Relaxed structures from a DFT study of interstitial C at the 1/2⟨111⟩ edge dislocation in Fe (Im-3m)

They can include metastable forms and reference structures, such as a clean host or a free molecule. Learned potentials proposed many of the starting structures, and made any amorphous part.

The host alone in the perfect supercell (Fe216, net moment 483 μB), relaxed in RPBE:
216
Lattice="19.8285 0 0 9.9143 18.2137 3.5052 0 0 7.0104" pbc="T T T"
Fe 0 0 0
Fe 2.479 0 0
Fe 4.957 0 0
Fe 7.436 0 0
Fe 9.914 0 0
Fe 12.393 0 0
Fe 14.871 0 0
Fe 17.35 0 0
Fe 1.652 2.024 1.168
Fe 4.131 2.024 1.168
Fe 6.61 2.024 1.168
Fe 9.088 2.024 1.168
Fe 11.567 2.024 1.168
Fe 14.045 2.024 1.168
Fe 16.524 2.024 1.168
Fe 19.002 2.024 1.168
Fe 4.131 6.071 1.168
Fe 6.61 6.071 1.168
Fe 9.088 6.071 1.168
Fe 11.567 6.071 1.168
Fe 14.045 6.071 1.168
Fe 16.524 6.071 1.168
Fe 19.002 6.071 1.168
Fe 21.481 6.071 1.168
Fe 0.826 0 2.337
Fe 3.305 0 2.337
Fe 5.783 0 2.337
Fe 8.262 0 2.337
Fe 10.74 0 2.337
Fe 13.219 0 2.337
Fe 15.698 0 2.337
Fe 18.176 0 2.337
Fe 3.305 4.048 2.337
Fe 5.783 4.048 2.337
Fe 8.262 4.048 2.337
Fe 10.74 4.048 2.337
Fe 13.219 4.048 2.337
Fe 15.698 4.048 2.337
Fe 18.176 4.048 2.337
Fe 20.655 4.048 2.337
Fe 5.783 8.095 2.337
Fe 8.262 8.095 2.337
Fe 10.74 8.095 2.337
Fe 13.219 8.095 2.337
Fe 15.698 8.095 2.337
Fe 18.176 8.095 2.337
Fe 20.655 8.095 2.337
Fe 23.133 8.095 2.337
Fe 8.262 12.142 2.337
Fe 10.74 12.142 2.337
Fe 13.219 12.142 2.337
Fe 15.698 12.142 2.337
Fe 18.176 12.142 2.337
Fe 20.655 12.142 2.337
Fe 23.133 12.142 2.337
Fe 25.612 12.142 2.337
Fe 2.479 2.024 3.505
Fe 4.957 2.024 3.505
Fe 7.436 2.024 3.505
Fe 9.914 2.024 3.505
Fe 12.393 2.024 3.505
Fe 14.871 2.024 3.505
Fe 17.35 2.024 3.505
Fe 19.828 2.024 3.505
Fe 4.957 6.071 3.505
Fe 7.436 6.071 3.505
Fe 9.914 6.071 3.505
Fe 12.393 6.071 3.505
Fe 14.871 6.071 3.505
Fe 17.35 6.071 3.505
Fe 19.828 6.071 3.505
Fe 22.307 6.071 3.505
Fe 7.436 10.119 3.505
Fe 9.914 10.119 3.505
Fe 12.393 10.119 3.505
Fe 14.871 10.119 3.505
Fe 17.35 10.119 3.505
Fe 19.829 10.119 3.505
Fe 22.307 10.119 3.505
Fe 24.786 10.119 3.505
Fe 9.914 14.166 3.505
Fe 12.393 14.166 3.505
Fe 14.871 14.166 3.505
Fe 17.35 14.166 3.505
Fe 19.828 14.166 3.505
Fe 22.307 14.166 3.505
Fe 24.786 14.166 3.505
Fe 27.264 14.166 3.505
Fe 1.652 0 4.674
Fe 4.131 0 4.674
Fe 6.609 0 4.674
Fe 9.088 0 4.674
Fe 11.567 0 4.674
Fe 14.045 0 4.674
Fe 16.524 0 4.674
Fe 19.002 0 4.674
Fe 4.131 4.048 4.674
Fe 6.609 4.048 4.674
Fe 9.088 4.048 4.674
Fe 11.567 4.048 4.674
Fe 14.045 4.048 4.674
Fe 16.524 4.048 4.674
Fe 19.002 4.048 4.674
Fe 21.481 4.048 4.674
Fe 6.609 8.095 4.674
Fe 9.088 8.095 4.674
Fe 11.567 8.095 4.674
Fe 14.045 8.095 4.674
Fe 16.524 8.095 4.674
Fe 19.002 8.095 4.674
Fe 21.481 8.095 4.674
Fe 23.959 8.095 4.674
Fe 6.61 12.142 4.674
Fe 9.088 12.142 4.674
Fe 11.567 12.142 4.674
Fe 14.045 12.142 4.674
Fe 16.524 12.142 4.674
Fe 19.002 12.142 4.674
Fe 21.481 12.142 4.674
Fe 23.959 12.142 4.674
Fe 9.088 16.19 4.674
Fe 11.567 16.19 4.674
Fe 14.045 16.19 4.674
Fe 16.524 16.19 4.674
Fe 19.002 16.19 4.674
Fe 21.481 16.19 4.674
Fe 23.959 16.19 4.674
Fe 26.438 16.19 4.674
Fe 3.305 2.024 5.842
Fe 5.783 2.024 5.842
Fe 8.262 2.024 5.842
Fe 10.74 2.024 5.842
Fe 13.219 2.024 5.842
Fe 15.698 2.024 5.842
Fe 18.176 2.024 5.842
Fe 20.655 2.024 5.842
Fe 3.305 6.071 5.842
Fe 5.783 6.071 5.842
Fe 8.262 6.071 5.842
Fe 10.74 6.071 5.842
Fe 13.219 6.071 5.842
Fe 15.698 6.071 5.842
Fe 18.176 6.071 5.842
Fe 20.655 6.071 5.842
Fe 5.783 10.119 5.842
Fe 8.262 10.119 5.842
Fe 10.74 10.119 5.842
Fe 13.219 10.119 5.842
Fe 15.698 10.119 5.842
Fe 18.176 10.119 5.842
Fe 20.655 10.119 5.842
Fe 23.133 10.119 5.842
Fe 8.262 14.166 5.842
Fe 10.74 14.166 5.842
Fe 13.219 14.166 5.842
Fe 15.698 14.166 5.842
Fe 18.176 14.166 5.842
Fe 20.655 14.166 5.842
Fe 23.133 14.166 5.842
Fe 25.612 14.166 5.842
Fe 2.479 4.048 7.01
Fe 4.957 4.048 7.01
Fe 7.436 4.048 7.01
Fe 9.914 4.048 7.01
Fe 12.393 4.048 7.01
Fe 14.871 4.048 7.01
Fe 17.35 4.048 7.01
Fe 19.829 4.048 7.01
Fe 4.957 8.095 7.01
Fe 7.436 8.095 7.01
Fe 9.914 8.095 7.01
Fe 12.393 8.095 7.01
Fe 14.871 8.095 7.01
Fe 17.35 8.095 7.01
Fe 19.828 8.095 7.01
Fe 22.307 8.095 7.01
Fe 7.436 12.142 7.01
Fe 9.914 12.142 7.01
Fe 12.393 12.142 7.01
Fe 14.871 12.142 7.01
Fe 17.35 12.142 7.01
Fe 19.828 12.142 7.01
Fe 22.307 12.142 7.01
Fe 24.786 12.142 7.01
Fe 9.914 16.19 7.01
Fe 12.393 16.19 7.01
Fe 14.871 16.19 7.01
Fe 17.35 16.19 7.01
Fe 19.828 16.19 7.01
Fe 22.307 16.19 7.01
Fe 24.786 16.19 7.01
Fe 27.264 16.19 7.01
Fe 6.61 10.119 8.179
Fe 9.088 10.119 8.179
Fe 11.567 10.119 8.179
Fe 14.045 10.119 8.179
Fe 16.524 10.119 8.179
Fe 19.002 10.119 8.179
Fe 21.481 10.119 8.179
Fe 23.96 10.119 8.179
Fe 9.088 14.166 8.179
Fe 11.567 14.166 8.179
Fe 14.045 14.166 8.179
Fe 16.524 14.166 8.179
Fe 19.002 14.166 8.179
Fe 21.481 14.166 8.179
Fe 23.959 14.166 8.179
Fe 26.438 14.166 8.179
Fe 10.74 16.19 9.347
Fe 13.219 16.19 9.347
Fe 15.698 16.19 9.347
Fe 18.176 16.19 9.347
Fe 20.655 16.19 9.347
Fe 23.133 16.19 9.347
Fe 25.612 16.19 9.347
Fe 28.09 16.19 9.347

The defect in the perfect supercell (CFe216, net moment 483.1 μB), relaxed in RPBE with the first 30 atoms held:
217
Lattice="19.8285 0 0 9.9143 18.2137 3.5052 0 0 7.0104" pbc="T T T"
Fe 11.567 2.024 1.168
Fe 11.567 6.071 1.168
Fe 10.74 8.095 2.337
Fe 15.698 12.142 2.337
Fe 25.612 12.142 2.337
Fe 9.914 10.119 3.505
Fe 12.393 10.119 3.505
Fe 19.829 14.166 3.505
Fe 22.307 14.166 3.505
Fe 11.567 0 4.674
Fe 11.567 4.048 4.674
Fe 11.567 8.095 4.674
Fe 6.61 12.142 4.674
Fe 16.524 12.142 4.674
Fe 21.481 16.19 4.674
Fe 10.74 10.119 5.842
Fe 13.219 10.119 5.842
Fe 20.655 14.166 5.842
Fe 23.133 14.166 5.842
Fe 12.393 8.095 7.01
Fe 7.436 12.142 7.01
Fe 17.35 12.142 7.01
Fe 22.307 16.19 7.01
Fe 9.088 10.119 8.179
Fe 11.567 10.119 8.179
Fe 14.045 10.119 8.179
Fe 19.002 14.166 8.179
Fe 21.481 14.166 8.179
Fe 23.96 14.166 8.179
Fe 20.655 16.19 9.347
Fe 4.949 0.003 0.001
Fe 7.434 0 0.005
Fe 9.912 -0.001 0.003
Fe 1.646 2.033 1.129
Fe 16.498 2.014 1.142
Fe 18.97 1.996 1.12
Fe 4.147 2.04 1.191
Fe 6.623 2.028 1.185
Fe 9.095 2.023 1.176
Fe 14.033 2.022 1.158
Fe 4.177 6.126 1.218
Fe 6.64 6.088 1.192
Fe 9.103 6.076 1.179
Fe 19.013 6.073 1.171
Fe 21.489 6.141 1.223
Fe 5.782 0.002 2.34
Fe 8.262 0 2.342
Fe 10.737 -0.001 2.338
Fe 10.747 4.048 2.341
Fe 13.218 4.048 2.332
Fe 15.692 4.045 2.323
Fe 18.176 4.04 2.314
Fe 8.272 8.101 2.346
Fe 13.219 8.095 2.336
Fe 15.698 8.094 2.336
Fe 18.175 8.1 2.343
Fe 18.174 12.146 2.34
Fe 20.652 12.15 2.342
Fe 23.133 12.15 2.341
Fe 3.344 4.073 2.421
Fe 5.813 4.063 2.374
Fe 8.281 4.051 2.353
Fe 20.669 4.062 2.357
Fe 5.8 8.116 2.354
Fe 20.652 8.125 2.361
Fe 23.142 8.128 2.361
Fe 19.791 1.998 3.422
Fe 2.464 2.007 3.486
Fe 4.959 2.03 3.529
Fe 7.442 2.026 3.519
Fe 9.916 2.023 3.51
Fe 12.387 2.024 3.501
Fe 14.853 2.02 3.489
Fe 17.321 2.008 3.468
Fe 4.985 6.099 3.54
Fe 7.457 6.082 3.524
Fe 9.925 6.074 3.512
Fe 12.396 6.072 3.504
Fe 14.872 6.071 3.5
Fe 17.353 6.069 3.502
Fe 19.834 6.08 3.524
Fe 22.324 6.098 3.548
Fe 7.441 10.124 3.509
Fe 14.872 10.116 3.504
Fe 17.349 10.122 3.509
Fe 19.825 10.133 3.516
Fe 22.308 10.139 3.517
Fe 24.791 10.135 3.513
Fe 9.91 14.145 3.495
Fe 12.393 14.15 3.494
Fe 14.873 14.161 3.5
Fe 17.35 14.167 3.505
Fe 24.782 14.163 3.503
Fe 27.257 14.152 3.499
Fe 6.606 0.002 4.68
Fe 9.088 -0.001 4.677
Fe 9.101 4.049 4.684
Fe 14.039 4.048 4.666
Fe 16.512 4.043 4.658
Fe 18.986 4.031 4.651
Fe 21.488 4.036 4.715
Fe 4.165 4.075 4.723
Fe 6.635 4.057 4.7
Fe 6.626 8.111 4.687
Fe 9.097 8.1 4.68
Fe 14.046 8.095 4.672
Fe 16.525 8.095 4.674
Fe 19.004 8.103 4.684
Fe 21.488 8.123 4.692
Fe 23.978 8.132 4.687
Fe 9.088 12.136 4.671
Fe 11.569 12.134 4.668
Fe 14.048 12.136 4.669
Fe 19 12.149 4.678
Fe 23.959 12.149 4.677
Fe 21.479 12.15 4.679
Fe 9.07 16.152 4.66
Fe 11.56 16.162 4.655
Fe 14.044 16.181 4.663
Fe 16.523 16.19 4.673
Fe 19.002 16.189 4.675
Fe 23.951 16.185 4.668
Fe 26.422 16.173 4.661
Fe 20.456 1.784 5.686
Fe 10.74 2.023 5.844
Fe 13.207 2.023 5.835
Fe 15.664 2.018 5.823
Fe 18.099 1.995 5.803
Fe 10.749 6.073 5.845
Fe 13.222 6.072 5.839
Fe 15.7 6.071 5.837
Fe 18.185 6.068 5.842
Fe 5.791 10.133 5.848
Fe 8.266 10.122 5.845
Fe 15.698 10.118 5.842
Fe 18.175 10.123 5.847
Fe 8.256 14.149 5.835
Fe 10.74 14.146 5.83
Fe 13.222 14.152 5.831
Fe 15.699 14.162 5.838
Fe 18.175 14.168 5.843
Fe 25.607 14.16 5.838
Fe 10.725 18.187 5.799
Fe 13.214 18.204 5.824
Fe 23.123 18.211 5.835
Fe 25.591 18.202 5.823
Fe 28.063 18.186 5.808
Fe 3.278 2.039 5.856
Fe 5.784 2.031 5.861
Fe 8.268 2.023 5.852
Fe 3.35 6.147 5.86
Fe 5.818 6.099 5.869
Fe 8.283 6.079 5.856
Fe 20.675 6.1 5.866
Fe 20.654 10.134 5.854
Fe 23.137 10.14 5.852
C 1.653 3.033 6.429
Fe 12.385 -0.002 7.007
Fe 9.928 4.048 7.018
Fe 12.394 4.049 7.008
Fe 14.866 4.048 7
Fe 17.35 4.04 6.992
Fe 19.857 4.031 6.997
Fe 7.47 4.053 7.03
Fe 4.976 8.125 7.028
Fe 7.45 8.106 7.021
Fe 9.921 8.098 7.014
Fe 14.873 8.095 7.009
Fe 17.352 8.096 7.012
Fe 19.83 8.113 7.026
Fe 22.319 8.133 7.033
Fe 9.915 12.134 7.006
Fe 12.395 12.135 7.005
Fe 14.874 12.138 7.008
Fe 19.827 12.149 7.015
Fe 24.786 12.147 7.013
Fe 22.307 12.151 7.015
Fe 9.906 16.157 6.986
Fe 12.396 16.159 6.986
Fe 14.873 16.184 7.004
Fe 17.349 16.191 7.012
Fe 19.828 16.19 7.012
Fe 24.776 16.183 7.002
Fe 27.248 16.169 6.993
Fe 5.035 4.076 7.05
Fe 2.677 4.287 7.165
Fe 11.559 18.143 8.125
Fe 28.871 18.158 8.13
Fe 14.046 6.072 8.175
Fe 16.528 6.069 8.173
Fe 6.615 10.127 8.184
Fe 16.523 10.119 8.18
Fe 18.999 10.128 8.187
Fe 21.48 10.138 8.192
Fe 23.965 10.137 8.189
Fe 9.083 14.147 8.169
Fe 11.568 14.147 8.166
Fe 14.048 14.156 8.171
Fe 16.524 14.165 8.177
Fe 26.433 14.157 8.174
Fe 14.035 18.212 8.176
Fe 23.945 18.209 8.168
Fe 26.408 18.196 8.155
Fe 8.262 12.137 9.345
Fe 10.741 12.134 9.342
Fe 13.221 12.136 9.342
Fe 10.729 16.152 9.325
Fe 13.218 16.171 9.332
Fe 15.696 16.188 9.345
Fe 18.175 16.19 9.349
Fe 23.126 16.187 9.344
Fe 25.597 16.178 9.336
Fe 28.072 16.16 9.33
Fe 29.698 18.138 10.498
Fe 12.373 18.184 10.493
Fe 24.765 18.205 10.502
Fe 27.23 18.186 10.489
